Relaxed crystal structures

Sc2BiSe (R-3m), relaxed in vdW-DF-cx:
{"group": "R-3m", "cell": {"a": 3.979, "c": 20.018}, "sites": [["Sc", "6c", 0, 0, 0.241], ["Bi", "3a", 0, 0, 0], ["Se", "3b", 0, 0, 0.5]]}

Sc2BiSe (P63/mmc), relaxed in vdW-DF-cx:
{"group": "P6_3/mmc", "cell": {"a": 3.969, "c": 13.428}, "sites": [["Sc", "4f", "1/3", "2/3", 0.1108], ["Bi", "2d", "1/3", "2/3", 0.75], ["Se", "2a", 0, 0, 0]]}
